Relaxed structures from a DFT study of P on Si's site next to interstitial H in SiO2 (P3221)

They can include metastable forms, forms that only their symmetry keeps from distorting, and reference structures, such as a clean host or a free molecule. Many lattices were held, and may come from another functional. Learned potentials proposed many of the starting structures, and made any amorphous part.

A supercell with the defect (1 H, 96 O, 1 P and 47 Si atoms, charge -1, net moment 1 μB), relaxed in HSE06:
145
Lattice="-12.2981 4.2602 0 -2.4596 -12.7805 0 7.3788 4.2602 10.8321" pbc="T T T"
Si -6.092 -10.517 0.025
Si -13.484 -6.263 0.002
Si -3.62 -6.268 -0.001
Si -1.15 -2.055 0.009
Si -8.543 2.238 0.025
Si -8.543 -6.18 0.057
O -9.537 -1.784 0.603
O -4.579 -1.747 0.602
O -4.64 -10.231 0.667
O -12.038 -5.986 0.658
O -2.176 -6.038 0.661
O -7.092 -5.939 0.707
O -11.995 2.383 0.672
O -7.088 2.498 0.661
O -7.039 -2.491 1.031
O -4.644 -6.76 1.146
O -12.016 -2.507 1.101
O -2.185 -11.001 1.173
O -9.567 -6.697 1.187
O -2.165 -2.554 1.158
O -9.526 1.723 1.194
O -4.62 1.793 1.212
Si -8.484 -2.306 1.714
Si -3.634 -10.741 1.821
Si -11.022 -6.453 1.828
Si -6.079 -6.505 1.824
Si -1.141 -6.52 1.808
Si -3.617 -2.268 1.786
Si -6.087 2.015 1.827
Si -10.985 1.929 1.85
O -8.888 -3.768 2.261
O -6.613 -7.897 2.434
O -1.654 -7.914 2.44
O -4.18 -3.624 2.44
O -11.524 -7.84 2.478
O -6.586 0.63 2.464
O -1.687 0.652 2.454
O -11.436 0.567 2.558
O -8.38 -1.204 2.884
O -3.543 -1.137 2.932
O 1.371 -1.132 2.931
O -3.548 -9.627 2.985
O -5.971 -5.434 3.021
O -1.056 -5.407 2.954
O -10.917 -5.313 2.96
O -6.039 3.143 2.98
Si -9.875 -4.18 3.488
Si -7.535 -8.513 3.608
Si -2.575 -8.507 3.622
Si -5.063 -4.256 3.633
Si -7.534 -0.04 3.585
Si -2.604 -0.014 3.599
Si -9.994 4.25 3.601
Si -0.065 -4.373 3.719
O -10.592 -2.825 3.907
O -8.493 1.082 4.231
O -8.445 -7.369 4.269
O -3.477 -7.351 4.285
O -1.032 -3.187 4.284
O -6.015 -3.139 4.284
O -3.537 1.111 4.272
O 1.359 1.105 4.271
O -8.977 -4.841 4.667
O -1.67 -0.673 4.73
O -9.062 3.589 4.739
O -4.129 3.623 4.744
O -1.653 -9.168 4.764
O -4.097 -4.851 4.777
O -6.597 -0.631 4.757
O 0.782 -5.024 4.892
Si -8.503 -6.196 5.376
Si -3.564 -6.222 5.436
Si -6.136 -2.014 5.437
Si -1.16 -2.048 5.403
Si -8.572 2.2 5.391
Si -3.625 2.248 5.409
Si 1.302 2.233 5.42
P 1.1 -6.667 5.463
H 1.335 -8.008 5.923
O -7.047 -5.979 6.036
O -9.705 -1.876 6.003
O -7.119 2.455 6.044
O -2.133 -5.937 6.096
O -4.696 -1.778 6.121
O 0.264 -1.743 6.089
O 2.743 2.444 6.089
O -2.183 2.509 6.075
O -7.196 -2.48 6.547
O -2.208 -2.51 6.543
O 2.716 -2.546 6.549
O -7.049 6.122 6.547
O -4.6 -6.733 6.571
O 0.277 1.749 6.563
O -4.647 1.751 6.551
O 0.384 -6.324 7
Si -6.063 -6.502 7.201
Si -8.68 -2.255 7.164
Si -3.638 -2.271 7.232
Si 1.279 -2.269 7.225
Si -6.1 1.985 7.201
Si -1.161 2.015 7.22
Si 3.801 2.014 7.222
Si -1.169 -6.35 7.331
O -4.145 4.893 7.824
O 3.245 -7.883 7.939
O -1.698 -7.792 7.86
O -4.138 -3.644 7.905
O 0.711 -3.589 7.928
O -6.607 0.614 7.865
O -1.677 0.636 7.866
O 3.371 0.592 7.854
O 3.736 -5.345 8.289
O 1.43 -1.116 8.346
O -6.005 3.122 8.342
O -6.003 -5.41 8.387
O -3.525 -1.149 8.387
O -1.055 3.145 8.362
O 3.841 3.106 8.41
O -1.332 -5.26 8.527
Si -7.588 -0.016 8.983
Si -2.612 0.012 9.021
Si 2.382 0.005 8.987
Si -5.064 4.256 8.989
Si -0.13 4.3 9.002
Si 2.316 -8.537 9.071
Si -5.074 -4.278 9.053
Si -0.223 -4.224 9.074
O -3.572 1.15 9.626
O 1.462 1.19 9.57
O -6.013 -3.149 9.706
O 3.819 -3.116 9.662
O -6.011 5.375 9.651
O -1.099 5.378 9.702
O 1.375 -7.439 9.773
O -1.074 -3.042 9.752
O -6.665 -0.668 10.137
O -4.118 3.643 10.142
O 0.851 3.679 10.123
O -4.163 -4.906 10.223
O 0.736 -4.91 10.179
O -1.681 -0.557 10.206
O 3.257 -0.617 10.191
O 5.728 3.597 10.211
Si 1.364 2.289 10.745
Si -3.619 2.259 10.8
